Relaxed point defects in Cu2MgP2S6 (R3)

Each is one defect in a periodic cell, named by the atoms that it adds and removes. Nearby atoms may have rearranged, and its site needn't be the most stable one. Unless it was free, the lattice is the bulk crystal's, which may come from another functional.

Cu in place of one P atom (Cu11Mg5P9S30, charge +2), loosely relaxed in r2SCAN+rVV10:
55
Lattice="-6.1042 -3.5243 6.6085 -9.1563 5.2864 0 -6.1042 -7.0485 -6.6085" pbc="T T T"
P -9.153 -5.298 -6.534
Mg -12.196 -3.484 -5.408
P -9.151 -5.286 -4.304
P -12.193 0.017 -4.316
Cu -15.24 -1.752 -4.032
Cu -9.154 -1.761 -4.02
S -13.313 -5.17 -3.777
S -4.147 -3.653 -3.765
S -16.325 -3.647 -3.781
S -9.998 -7.055 -3.738
S -7.198 -5.145 -3.744
S -10.244 -3.667 -3.723
S -13.056 -1.737 -3.735
S -11.063 -8.639 -0.574
S -17.409 -5.269 -0.553
S -11.379 -5.239 -0.558
S -5.032 -1.938 -0.579
S -14.482 0.005 -0.565
S -14.179 -7.204 -0.547
S -14.181 -3.36 -0.514
S -8.117 -3.407 -0.517
S -17.163 -1.9 -0.534
S -11.135 -1.868 -0.504
S -8.224 -0.172 -0.48
S -2.167 0 -0.514
S -11.254 1.846 -0.476
S -5.008 1.883 -0.52
S -7.952 3.545 -0.501
Cu -12.292 -0.023 -0.192
Cu -6.089 -0.029 -0.179
Cu -9.128 1.773 -0.153
Cu -9.204 -5.353 -0.141
Cu -15.228 -5.291 -0.128
P -18.276 -3.522 0.054
P -12.229 -3.509 0.083
P -6.154 -3.523 0.064
Mg -12.199 -7.033 1.163
Mg -15.26 -1.76 1.233
Mg -9.145 -1.766 1.24
Mg -3.066 -1.797 1.18
P -12.218 -3.522 2.315
P -6.111 -3.527 2.303
P -9.157 1.764 2.273
Cu -9.151 -5.276 2.583
Cu -12.211 -0.013 2.591
Cu -6.087 0.002 2.598
S -13.069 -5.292 2.86
S -16.362 -3.387 2.903
S -10.27 -3.396 2.895
S -13.31 -1.908 2.917
S -7.181 -1.901 2.898
S -16.123 0.008 2.893
S -10.032 0.026 2.859
S -13.315 1.884 2.854
Cu -6.07 -3.484 6.408

Cu in place of one P atom (Cu11Mg5P9S30, charge -2, atomic moments summing to 1.5 μB), relaxed in r2SCAN+rVV10:
55
Lattice="-6.1042 -3.5243 6.6085 -9.1563 5.2864 0 -6.1042 -7.0485 -6.6085" pbc="T T T"
P -9.138 -5.268 -6.587
Mg -12.326 -3.589 -5.431
P -9.168 -5.286 -4.362
P -12.214 -0.01 -4.303
Cu -15.274 -1.795 -4.117
Cu -9.148 -1.765 -4.065
S -10.044 -7.041 -3.816
S -7.221 -5.173 -3.759
S -10.259 -3.663 -3.772
S -13.364 -5.159 -3.712
S -16.363 -3.685 -3.74
S -4.156 -3.67 -3.741
S -13.088 -1.75 -3.718
S -11.332 2.022 -0.631
S -11.078 -8.612 -0.527
S -14.128 -7.157 -0.512
S -17.431 -5.283 -0.483
S -11.359 -5.248 -0.502
S -14.158 -3.347 -0.474
S -5.027 -1.963 -0.53
S -17.178 -1.908 -0.466
S -11.123 -1.842 -0.451
S -14.452 -0.021 -0.463
S -2.143 0.038 -0.522
S -4.987 1.926 -0.548
S -8.009 3.463 -0.488
S -8.107 -3.437 -0.437
S -8.116 -0.156 -0.413
Cu -15.238 -5.264 -0.2
Cu -5.984 -0.002 -0.196
Cu -12.229 0.079 -0.225
Cu -9.269 1.636 -0.151
Cu -9.174 -5.343 -0.125
P -18.293 -3.534 0.073
P -12.199 -3.482 0.09
P -6.138 -3.529 0.088
Mg -2.997 -1.826 1.139
Mg -12.201 -7.048 1.184
Mg -9.103 -1.663 1.229
Mg -15.254 -1.752 1.26
P -9.178 1.753 2.104
P -12.201 -3.518 2.319
P -6.098 -3.527 2.32
Cu -6.146 0.025 2.458
Cu -9.143 -5.296 2.613
Cu -12.191 -0.013 2.55
S -13.064 -5.291 2.86
S -16.374 -3.408 2.91
S -10.253 -3.401 2.893
S -13.295 -1.913 2.931
S -7.164 -1.912 2.941
S -16.112 0.004 2.929
S -10.018 0.022 2.912
S -13.305 1.877 2.875
Cu -6.037 -3.502 6.352

Cu in place of one P atom (Cu11Mg5P9S30, charge -4), loosely relaxed in r2SCAN+rVV10:
55
Lattice="-6.1042 -3.5243 6.6085 -9.1563 5.2864 0 -6.1042 -7.0485 -6.6085" pbc="T T T"
P -9.159 -5.289 -6.565
Mg -12.344 -3.705 -5.306
P -9.15 -5.236 -4.339
P -12.235 -0.033 -4.314
Cu -9.132 -1.703 -4.21
Cu -15.31 -1.706 -3.942
S -7.197 -5.042 -3.766
S -10.205 -3.577 -3.815
S -9.97 -6.971 -3.725
S -4.17 -3.687 -3.747
S -13.109 -1.759 -3.717
S -13.104 -5.125 -3.523
S -16.465 -3.478 -3.492
Cu -15.261 -5.27 -0.951
S -14.164 -7.197 -0.576
S -11.111 -8.686 -0.502
S -17.451 -5.294 -0.471
S -11.32 -5.254 -0.5
S -14.165 -3.356 -0.528
S -11.108 -1.882 -0.486
S -2.172 0.001 -0.476
S -5.014 1.86 -0.479
S -8.051 -3.35 -0.381
S -17.227 -1.88 -0.434
S -14.383 0.036 -0.413
S -8.329 0.029 -0.427
S -11.096 1.918 -0.423
S -8.055 3.35 -0.443
S -4.995 -1.872 -0.334
Cu -9.141 -5.261 -0.092
P -12.213 -3.5 0.046
Cu -12.172 0.027 0.002
Cu -6.169 0.002 0.033
P -18.307 -3.552 0.069
P -6.09 -3.496 0.192
P -9.164 1.768 0.482
Mg -12.226 -7.048 1.112
Mg -15.261 -1.768 1.207
Mg -9.179 -1.574 1.324
Mg -2.845 -1.81 1.362
P -12.217 -3.549 2.273
P -6.088 -3.521 2.413
Cu -9.145 -5.337 2.581
Cu -12.24 -0.105 2.692
Cu -6.077 0.008 2.698
Cu -9.167 1.755 2.725
S -13.076 -5.324 2.79
S -10.281 -3.473 2.87
S -16.379 -3.392 2.862
S -13.371 -2 2.905
S -16.125 -0.025 2.922
S -7.173 -1.895 2.986
S -10.119 -0.213 3.046
S -13.295 1.812 2.974
Cu -15.235 1.717 6.557

Cu in place of one P atom (Cu11Mg5P9S30, charge +1, atomic moments summing to 0.8 μB), relaxed in r2SCAN+rVV10:
55
Lattice="-6.1042 -3.5243 6.6085 -9.1563 5.2864 0 -6.1042 -7.0485 -6.6085" pbc="T T T"
P -9.152 -5.267 -6.544
Mg -12.239 -3.51 -5.411
P -9.158 -5.27 -4.313
P -12.205 0.01 -4.319
Cu -15.254 -1.759 -4.044
Cu -9.155 -1.759 -4.031
S -13.329 -5.176 -3.764
S -16.329 -3.664 -3.771
S -4.151 -3.657 -3.762
S -10.014 -7.036 -3.746
S -7.206 -5.146 -3.746
S -10.256 -3.657 -3.73
S -13.069 -1.741 -3.73
S -11.086 -8.629 -0.561
S -5.011 -1.953 -0.578
S -14.175 -7.169 -0.536
S -17.434 -5.289 -0.533
S -11.363 -5.248 -0.541
S -14.162 -3.353 -0.516
S -8.084 -3.429 -0.507
S -17.176 -1.914 -0.528
S -11.113 -1.864 -0.493
S -14.44 -0.01 -0.537
S -2.166 0.029 -0.501
S -5.003 1.915 -0.532
S -11.321 1.953 -0.489
S -8.025 3.485 -0.458
S -8.148 -0.151 -0.424
Cu -15.245 -5.261 -0.153
Cu -9.183 -5.346 -0.152
Cu -12.239 0.016 -0.21
Cu -6.012 -0.023 -0.178
Cu -9.219 1.683 -0.127
P -18.296 -3.533 0.052
P -12.211 -3.505 0.077
P -6.129 -3.537 0.066
Mg -12.204 -7.029 1.169
Mg -15.26 -1.771 1.224
Mg -9.119 -1.773 1.225
Mg -3.067 -1.768 1.204
P -9.161 1.757 2.225
P -12.211 -3.522 2.31
P -6.098 -3.536 2.305
Cu -9.148 -5.282 2.583
Cu -12.212 -0.014 2.583
Cu -6.101 -0.002 2.564
S -10.034 0.018 2.839
S -13.07 -5.288 2.859
S -16.371 -3.392 2.898
S -10.264 -3.398 2.894
S -13.31 -1.912 2.913
S -7.173 -1.914 2.904
S -16.118 0.001 2.89
S -13.31 1.881 2.875
Cu -6.062 -3.501 6.372

Cu in place of one P atom (Cu11Mg5P9S30, charge -1, atomic moments summing to 0.8 μB), relaxed in r2SCAN+rVV10:
55
Lattice="-6.1042 -3.5243 6.6085 -9.1563 5.2864 0 -6.1042 -7.0485 -6.6085" pbc="T T T"
Mg -12.319 -3.557 -5.484
P -9.179 -5.274 -4.36
P -12.217 -0.005 -4.326
Cu -15.277 -1.792 -4.136
Cu -9.169 -1.77 -4.076
S -10.062 -7.03 -3.81
S -13.378 -5.158 -3.761
S -7.231 -5.179 -3.755
S -16.342 -3.702 -3.798
S -10.284 -3.662 -3.778
S -13.09 -1.755 -3.758
S -4.155 -3.674 -3.741
S -4.989 -1.968 -0.58
S -4.968 1.934 -0.571
S -11.081 -8.593 -0.545
S -14.124 -7.147 -0.519
S -17.429 -5.266 -0.523
S -11.348 -5.241 -0.497
S -8.089 -3.403 -0.461
S -14.148 -3.343 -0.494
S -17.176 -1.895 -0.497
S -14.439 -0.012 -0.484
S -2.138 0.04 -0.51
S -11.315 2.018 -0.504
S -8.025 3.463 -0.54
S -11.108 -1.84 -0.425
Cu -15.239 -5.255 -0.209
S -8.051 -0.119 -0.164
Cu -5.925 -0.017 -0.2
Cu -12.222 0.07 -0.2
Cu -9.159 -5.316 -0.148
Cu -9.251 1.629 -0.119
P -15.231 -8.78 0.02
P -18.294 -3.518 0.048
P -12.199 -3.486 0.097
P -6.124 -3.522 0.075
Mg -12.203 -7.046 1.191
Mg -15.255 -1.761 1.235
Mg -3.045 -1.768 1.174
Mg -9.131 -1.761 1.304
P -9.192 1.699 2.125
P -12.22 -3.533 2.327
P -6.095 -3.526 2.315
Cu -6.157 0.012 2.475
Cu -9.146 -5.301 2.588
Cu -12.222 -0.026 2.58
S -13.089 -5.299 2.869
S -16.379 -3.406 2.895
S -10.276 -3.428 2.929
S -13.316 -1.93 2.944
S -16.117 0 2.893
S -10.048 0.008 2.927
S -13.305 1.879 2.875
S -7.161 -1.926 2.965
Cu -6.025 -3.493 6.291

Cu in place of one P atom (Cu11Mg5P9S30, charge -3, atomic moments summing to 0.8 μB), loosely relaxed in r2SCAN+rVV10:
55
Lattice="-6.1042 -3.5243 6.6085 -9.1563 5.2864 0 -6.1042 -7.0485 -6.6085" pbc="T T T"
Mg -12.374 -3.602 -5.496
P -9.184 -5.3 -4.393
P -12.215 -0.011 -4.303
Cu -15.276 -1.801 -4.177
Cu -9.166 -1.78 -4.083
S -10.077 -7.049 -3.866
S -7.24 -5.189 -3.766
S -10.28 -3.678 -3.807
S -13.374 -5.137 -3.705
S -16.365 -3.678 -3.734
S -4.159 -3.678 -3.724
S -13.093 -1.754 -3.742
S -11.304 1.917 -0.564
S -4.98 1.908 -0.579
S -7.91 3.535 -0.626
S -11.055 -8.572 -0.523
S -14.11 -7.171 -0.509
S -11.358 -5.258 -0.483
S -17.389 -5.244 -0.474
S -14.152 -3.342 -0.462
S -5.019 -1.982 -0.54
S -14.505 -0.037 -0.458
S -2.109 0.019 -0.531
S -8.128 -3.411 -0.416
S -17.166 -1.883 -0.441
S -11.129 -1.835 -0.423
S -8.131 -0.135 -0.278
Cu -15.204 -5.271 -0.205
Cu -12.304 0.033 -0.182
Cu -5.988 -0.028 -0.228
Cu -9.172 -5.324 -0.12
Cu -9.168 1.785 -0.112
P -18.276 -3.515 0.076
P -12.193 -3.482 0.095
P -6.154 -3.527 0.093
Mg -2.964 -1.864 1.117
Mg -12.204 -7.066 1.198
Mg -15.251 -1.752 1.282
Mg -9.133 -1.649 1.286
P -9.187 1.745 2.073
P -12.211 -3.527 2.323
P -6.102 -3.522 2.329
Cu -6.189 0.035 2.397
Cu -9.143 -5.307 2.615
Cu -12.19 -0.01 2.556
S -13.082 -5.299 2.861
S -16.375 -3.416 2.922
S -10.264 -3.421 2.908
S -13.293 -1.921 2.947
S -16.115 0.002 2.937
S -13.312 1.883 2.873
S -7.163 -1.914 2.967
S -10.023 0.038 2.966
Cu -6.009 -3.467 6.307
P -9.133 -1.771 6.6

Cu in place of one S atom (Cu11Mg5P10S29, charge +1), loosely relaxed in r2SCAN+rVV10:
55
Lattice="-6.1042 -3.5243 6.6085 -9.1563 5.2864 0 -6.1042 -7.0485 -6.6085" pbc="T T T"
P -9.179 -5.273 -6.52
Mg -12.275 -3.479 -5.409
P -9.123 -5.314 -4.287
P -12.176 0.016 -4.268
Cu -9.073 -1.677 -4.1
Cu -15.213 -1.763 -3.994
S -10.195 -3.577 -3.79
S -10.019 -7.031 -3.673
S -7.2 -5.172 -3.652
S -13.296 -5.14 -3.73
S -4.112 -3.651 -3.691
S -16.359 -3.641 -3.692
S -13.027 -1.742 -3.655
Cu -10.401 -3.631 -1.607
S -14.143 -3.354 -0.559
S -11.109 -8.701 -0.464
S -11.429 -5.4 -0.492
S -17.441 -5.284 -0.469
S -17.217 -1.91 -0.486
S -5.099 -1.854 -0.501
S -8.398 -0.02 -0.467
S -2.21 0.026 -0.503
S -14.463 0.073 -0.548
S -11.122 1.933 -0.545
S -5.042 1.909 -0.45
S -8.077 3.367 -0.497
S -14.168 -7.18 -0.445
S -8.211 -3.336 -0.41
Cu -15.233 -5.247 -0.199
Cu -6.2 0.027 -0.164
Cu -9.213 -5.33 -0.142
P -12.123 -3.44 -0.084
P -18.306 -3.534 0.107
P -6.187 -3.491 0.054
P -9.207 1.772 0.103
Cu -12.699 0.864 0.575
Mg -15.234 -1.793 1.148
Mg -3.025 -1.659 1.174
Mg -12.195 -7.119 1.26
Mg -8.981 -1.674 1.382
P -12.15 -3.518 2.157
P -6.111 -3.547 2.297
P -9.154 1.798 2.339
Cu -9.114 -5.281 2.569
Cu -6.094 0.012 2.556
S -13.244 1.821 2.728
S -12.999 -5.258 2.816
S -10.22 -3.378 2.812
S -13.277 -1.943 2.822
Cu -12.106 -0.099 2.816
S -16.333 -3.366 2.911
S -16.08 -0.02 2.881
S -7.093 -1.921 3.026
S -9.94 0.023 2.991
Cu -6.116 -3.547 6.47

Cu in place of one S atom (Cu11Mg5P10S29, charge -1), loosely relaxed in r2SCAN+rVV10:
55
Lattice="-6.1042 -3.5243 6.6085 -9.1563 5.2864 0 -6.1042 -7.0485 -6.6085" pbc="T T T"
P -9.155 -5.339 -6.496
Mg -12.168 -3.512 -5.405
P -9.15 -5.333 -4.265
P -12.212 0.022 -4.242
Cu -15.228 -1.756 -3.997
Cu -9.153 -1.78 -3.939
S -10.27 -3.692 -3.75
S -10.001 -7.08 -3.676
S -13.292 -5.178 -3.702
S -16.319 -3.673 -3.734
S -13.04 -1.76 -3.667
S -7.215 -5.173 -3.633
S -4.131 -3.646 -3.637
Cu -10.776 -2.357 -0.857
S -8.725 -3.026 -0.733
S -10.925 1.961 -0.599
S -11.632 -5.364 -0.473
S -17.52 -5.19 -0.501
S -4.827 -2.006 -0.488
S -8.197 0.04 -0.503
S -2.152 -0.024 -0.458
S -4.997 1.828 -0.458
S -7.931 3.464 -0.485
S -11.148 -8.613 -0.411
S -14.193 -7.222 -0.431
S -8.188 -6.985 -0.362
S -14.397 -3.461 -0.408
Cu -9.417 -5.087 -0.29
S -13.951 -0.176 -0.27
Cu -6.012 -0.155 -0.208
Cu -15.37 -5.398 -0.063
P -5.971 -3.726 -0.102
P -12.385 -3.499 -0.002
Cu -11.818 0.057 -0.028
P -9.01 1.816 0.036
P -18.341 -3.425 0.135
Mg -3.023 -1.828 1.222
Mg -15.263 -1.745 1.24
Mg -12.25 -7.036 1.318
Mg -9.012 -1.747 1.267
P -6.03 -3.565 2.149
P -12.247 -3.511 2.243
P -9.112 1.774 2.263
Cu -9.153 -5.272 2.448
Cu -12.23 -0.027 2.453
Cu -6.069 -0.008 2.503
S -6.964 -5.26 2.842
S -10.289 -3.401 2.812
S -7.101 -1.94 2.834
S -10.037 0.013 2.773
S -13.062 -5.256 2.944
S -16.368 -3.407 2.946
S -13.303 -1.919 2.944
S -13.296 1.868 2.925
Cu -6.07 -3.51 6.479

Cu in place of one S atom (Cu11Mg5P10S29, charge -3), loosely relaxed in r2SCAN+rVV10:
55
Lattice="-6.1042 -3.5243 6.6085 -9.1563 5.2864 0 -6.1042 -7.0485 -6.6085" pbc="T T T"
Mg -11.981 -3.526 -5.154
P -9.317 -5.18 -4.426
P -12.289 0.094 -4.299
Cu -15.379 -1.672 -4.102
S -10.005 -7.061 -3.825
S -16.359 -3.637 -3.793
Cu -9.245 -1.652 -3.816
S -13.204 -1.632 -3.756
S -7.348 -5.112 -3.702
S -4.215 -3.569 -3.726
S -13.344 -5.203 -3.62
S -10.526 -3.283 -3.118
Cu -10.611 -2.543 -1.024
S -2.093 -0.147 -0.716
S -4.864 -2.025 -0.556
S -10.875 1.886 -0.616
S -11.109 -8.649 -0.494
S -14.154 -7.29 -0.543
S -8.102 -7.072 -0.478
S -4.954 1.817 -0.491
S -17.435 -5.248 -0.407
S -14.266 -3.47 -0.39
S -8.525 -3.171 -0.362
S -8.191 -0.02 -0.422
S -7.827 3.414 -0.372
S -11.54 -5.358 -0.348
Cu -11.493 -0.249 -0.259
Cu -9.323 -5.218 -0.229
P -5.957 -3.786 -0.164
Cu -5.988 -0.138 -0.2
Cu -15.255 -5.427 -0.045
S -13.689 -0.148 -0.037
P -2.965 1.57 0.036
P -18.311 -3.457 0.089
P -12.248 -3.457 0.096
P -8.978 1.791 0.062
Mg -3.038 -1.785 1.128
Mg -15.223 -1.743 1.197
Mg -12.358 -7.076 1.287
Mg -9.157 -1.742 1.405
P -6.087 -3.524 2.103
Cu -12.398 -0.016 2.079
P -12.297 -3.499 2.343
P -9.151 1.772 2.279
Cu -9.193 -5.207 2.47
Cu -6.083 0.008 2.519
S -6.997 -5.243 2.78
S -7.133 -1.914 2.844
S -10.196 0.078 2.781
S -16.455 -3.25 2.893
S -13.353 1.893 2.872
S -13.167 -5.253 2.955
S -10.355 -3.385 2.975
S -13.345 -1.9 3.024
Cu -15.194 1.724 6.386

Cu in place of one S atom (Cu11Mg5P10S29, charge -2, atomic moments summing to 0.5 μB), loosely relaxed in r2SCAN+rVV10:
55
Lattice="-6.1042 -3.5243 6.6085 -9.1563 5.2864 0 -6.1042 -7.0485 -6.6085" pbc="T T T"
P -9.15 -5.346 -6.506
Mg -12.166 -3.519 -5.398
P -9.153 -5.339 -4.277
P -12.19 0.018 -4.232
Cu -15.21 -1.745 -3.996
Cu -9.147 -1.79 -3.923
S -10.264 -3.705 -3.752
S -10.011 -7.085 -3.69
S -13.283 -5.163 -3.698
S -16.32 -3.645 -3.728
S -13.024 -1.763 -3.657
S -7.219 -5.177 -3.634
S -4.12 -3.655 -3.636
Cu -10.822 -2.135 -0.768
S -8.827 -3.06 -0.714
S -10.946 1.999 -0.558
S -11.599 -5.45 -0.46
S -17.507 -5.217 -0.489
S -4.863 -1.995 -0.484
S -2.159 -0.039 -0.46
S -8.193 0.052 -0.474
S -4.991 1.838 -0.466
S -7.929 3.452 -0.47
S -11.132 -8.642 -0.395
S -14.174 -7.239 -0.431
S -8.154 -7.027 -0.374
S -14.363 -3.491 -0.408
Cu -9.387 -5.163 -0.292
S -13.911 -0.104 -0.233
Cu -6.009 -0.133 -0.203
Cu -15.351 -5.414 -0.06
P -6.031 -3.716 -0.114
P -12.314 -3.537 -0.086
Cu -11.733 -0.007 -0.08
P -18.322 -3.451 0.146
P -9.031 1.817 0.06
Mg -3.042 -1.852 1.221
Mg -15.205 -1.731 1.201
Mg -9.153 -1.68 1.237
Mg -12.242 -7.045 1.328
P -6.076 -3.549 2.129
P -12.228 -3.515 2.181
P -9.118 1.786 2.296
Cu -9.159 -5.273 2.437
Cu -12.227 -0.013 2.397
Cu -6.085 -0.015 2.51
S -6.971 -5.265 2.825
S -10.29 -3.402 2.817
S -7.162 -1.928 2.808
S -13.053 -5.25 2.926
S -16.347 -3.402 2.942
S -13.282 -1.927 2.912
S -10.037 0.065 2.884
S -13.337 1.87 2.913
Cu -6.076 -3.526 6.475

Cu in place of one S atom (Cu11Mg5P10S29, charge -4, atomic moments summing to 0.5 μB), loosely relaxed in r2SCAN+rVV10:
55
Lattice="-6.1042 -3.5243 6.6085 -9.1563 5.2864 0 -6.1042 -7.0485 -6.6085" pbc="T T T"
Mg -11.947 -3.535 -5.125
P -9.336 -5.163 -4.436
P -12.27 0.095 -4.285
Cu -15.364 -1.653 -4.093
S -10.032 -7.053 -3.849
S -16.36 -3.609 -3.782
Cu -9.269 -1.689 -3.769
S -7.367 -5.114 -3.693
S -4.207 -3.575 -3.716
S -13.189 -1.63 -3.74
S -13.339 -5.185 -3.596
S -10.541 -3.328 -3.064
Cu -10.654 -2.395 -1.02
S -2.084 -0.155 -0.726
S -4.876 -2.031 -0.56
S -10.86 1.927 -0.578
S -11.093 -8.671 -0.481
S -14.13 -7.31 -0.542
S -8.083 -7.1 -0.491
S -4.93 1.828 -0.506
S -17.426 -5.267 -0.387
S -14.262 -3.522 -0.391
S -8.555 -3.19 -0.387
S -8.132 0.02 -0.391
S -11.516 -5.452 -0.324
S -7.801 3.418 -0.339
Cu -9.302 -5.255 -0.243
P -5.998 -3.795 -0.186
Cu -11.428 -0.234 -0.206
Cu -5.938 -0.125 -0.185
Cu -15.247 -5.47 0.003
P -12.214 -3.526 0.027
S -13.641 -0.11 -0.034
P -2.949 1.561 0.027
P -18.295 -3.474 0.103
P -8.963 1.803 0.093
Mg -3.043 -1.797 1.121
Mg -15.174 -1.734 1.152
Mg -12.365 -7.092 1.312
Mg -9.325 -1.673 1.273
P -6.138 -3.508 2.061
Cu -12.398 0.013 2.108
P -12.295 -3.519 2.284
P -9.151 1.789 2.314
Cu -9.205 -5.206 2.451
Cu -6.116 -0.003 2.531
S -7.008 -5.247 2.744
S -7.225 -1.906 2.766
S -10.364 -3.377 2.94
S -16.434 -3.249 2.885
S -10.194 0.121 2.854
S -13.409 1.922 2.859
S -13.178 -5.256 2.953
S -13.339 -1.914 2.982
Cu -15.189 1.712 6.389

P in place of one Mg atom (Cu10Mg4P11S30, charge +1), relaxed in r2SCAN+rVV10:
55
Lattice="-6.1042 -3.5243 6.6085 -9.1563 5.2864 0 -6.1042 -7.0485 -6.6085" pbc="T T T"
P -9.16 -5.288 -6.527
Mg -12.205 -3.54 -5.398
P -9.152 -5.286 -4.294
P -12.211 0.014 -4.305
Cu -9.146 -1.769 -4.053
Cu -15.232 -1.756 -4.035
S -10.013 -7.041 -3.701
S -13.311 -5.168 -3.704
S -7.203 -5.158 -3.708
S -16.337 -3.654 -3.703
S -10.243 -3.662 -3.706
S -4.14 -3.666 -3.688
S -13.039 -1.746 -3.702
S -11.1 -8.646 -0.501
S -14.16 -7.186 -0.488
S -17.457 -5.272 -0.509
S -11.379 -5.272 -0.495
S -14.203 -3.358 -0.462
S -8.063 -3.381 -0.49
S -17.19 -1.869 -0.463
S -11.103 -1.9 -0.497
S -4.996 -1.929 -0.491
S -14.398 -0.03 -0.457
S -8.296 0.006 -0.496
S -2.187 0.008 -0.49
S -11.113 1.908 -0.491
S -5.012 1.893 -0.49
S -8.054 3.388 -0.487
Cu -15.263 -5.29 -0.168
Cu -12.203 -0.002 -0.154
Cu -6.099 -0.026 -0.157
Cu -9.179 -5.279 -0.139
P -18.311 -3.529 0.083
P -12.204 -3.506 0.091
P -6.119 -3.525 0.099
P -9.154 1.764 0.083
Mg -12.221 -7.054 1.217
P -15.269 -1.761 1.195
Mg -3.038 -1.755 1.22
Mg -9.149 -1.742 1.215
P -12.216 -3.529 2.31
P -6.094 -3.525 2.321
P -9.153 1.767 2.316
Cu -9.164 -5.275 2.58
Cu -12.204 0.006 2.568
Cu -6.1 -0.018 2.58
S -16.322 -3.38 2.849
S -13.066 -5.276 2.911
S -10.277 -3.374 2.913
S -13.335 -1.877 2.865
S -7.201 -1.926 2.924
S -16.126 -0.031 2.879
S -10.018 0.009 2.898
S -13.316 1.89 2.921
Cu -6.095 -3.514 6.443

P in place of one Mg atom (Cu10Mg4P11S30, charge +3), relaxed in r2SCAN+rVV10:
55
Lattice="-6.1042 -3.5243 6.6085 -9.1563 5.2864 0 -6.1042 -7.0485 -6.6085" pbc="T T T"
P -9.169 -5.284 -6.535
Mg -12.219 -3.571 -5.376
P -9.144 -5.273 -4.298
P -12.223 0.033 -4.314
Cu -9.143 -1.74 -4.053
Cu -15.204 -1.743 -4.04
S -10.005 -7.025 -3.683
S -13.317 -5.202 -3.67
S -7.195 -5.147 -3.712
S -4.154 -3.656 -3.691
S -16.316 -3.643 -3.689
S -10.231 -3.641 -3.7
S -13.005 -1.728 -3.674
S -11.074 -8.635 -0.53
S -14.176 -7.177 -0.522
S -17.455 -5.288 -0.506
S -11.396 -5.261 -0.514
S -8.073 -3.378 -0.494
S -4.989 -1.972 -0.506
S -11.089 -1.894 -0.502
S -8.293 0.001 -0.501
S -2.186 0.017 -0.5
S -11.116 1.899 -0.499
S -5.028 1.876 -0.485
S -8.055 3.385 -0.49
S -14.244 -3.32 -0.399
S -17.137 -1.847 -0.388
S -14.403 -0.1 -0.365
Cu -15.265 -5.268 -0.185
Cu -9.18 -5.28 -0.165
Cu -6.088 -0.057 -0.169
Cu -12.208 -0.015 -0.152
P -18.307 -3.552 0.085
P -12.187 -3.489 0.094
P -6.141 -3.523 0.107
P -9.15 1.76 0.088
Mg -12.244 -7.069 1.191
P -15.269 -1.75 1.193
Mg -9.137 -1.716 1.228
Mg -3.013 -1.731 1.225
P -12.227 -3.547 2.304
P -6.075 -3.523 2.315
P -9.157 1.766 2.326
Cu -9.172 -5.269 2.58
Cu -6.1 -0.054 2.599
Cu -12.218 0.007 2.585
S -16.272 -3.325 2.764
S -13.399 -1.85 2.788
S -16.125 -0.102 2.776
S -13.071 -5.282 2.915
S -10.302 -3.359 2.938
S -10.034 0.005 2.916
S -13.313 1.892 2.933
S -7.213 -1.968 2.952
Cu -6.093 -3.502 6.437

P in place of one Mg atom (Cu10Mg4P11S30, charge -1), loosely relaxed in r2SCAN+rVV10:
55
Lattice="-6.1042 -3.5243 6.6085 -9.1563 5.2864 0 -6.1042 -7.0485 -6.6085" pbc="T T T"
P -9.089 -5.333 -6.526
Mg -12.198 -3.519 -5.399
P -9.144 -5.288 -4.298
P -12.134 -0.041 -4.115
Cu -15.285 -1.765 -4.028
Cu -9.167 -1.751 -3.954
S -10.028 -7.039 -3.718
S -13.325 -5.167 -3.717
S -7.207 -5.148 -3.689
S -16.371 -3.675 -3.689
S -10.247 -3.677 -3.719
S -13.11 -1.802 -3.702
S -4.112 -3.683 -3.631
S -10.313 0.015 -3.272
S -8.119 -6.984 -0.847
S -14.275 -3.542 -0.595
S -14.447 0.087 -0.587
S -14.013 -7.308 -0.509
S -17.365 -5.34 -0.471
S -11.387 -5.233 -0.498
S -8.057 -3.241 -0.533
S -11.199 -1.867 -0.482
S -4.995 -1.84 -0.464
S -8.295 0.033 -0.454
S -11.124 1.924 -0.455
S -4.941 1.91 -0.504
S -8.045 3.399 -0.473
S -2.099 -0.038 -0.43
S -10.838 -8.668 -0.345
Cu -15.199 -5.517 -0.176
Cu -9.171 -5.132 -0.228
Cu -6.1 0.047 -0.153
Cu -12.088 -10.483 -0.123
Cu -12.288 0.04 -0.137
P -12.256 -3.487 0.127
P -6.102 -3.49 0.058
P -9.163 1.793 0.093
P -17.869 -3.468 0.242
P -15.826 -2.385 0.665
Mg -12.066 -7.123 1.209
Mg -3.077 -1.781 1.237
Mg -9.178 -1.743 1.221
P -6.148 -3.551 2.3
P -9.175 1.761 2.32
P -12.265 -3.499 2.355
Cu -9.133 -5.313 2.57
Cu -12.258 -0.043 2.578
Cu -6.108 -0.007 2.553
S -13.069 -5.311 2.849
S -10.272 -3.429 2.834
S -13.361 -1.931 2.92
S -7.212 -1.897 2.889
S -16.117 -0.002 2.873
S -10.058 0.008 2.888
S -13.347 1.872 2.888
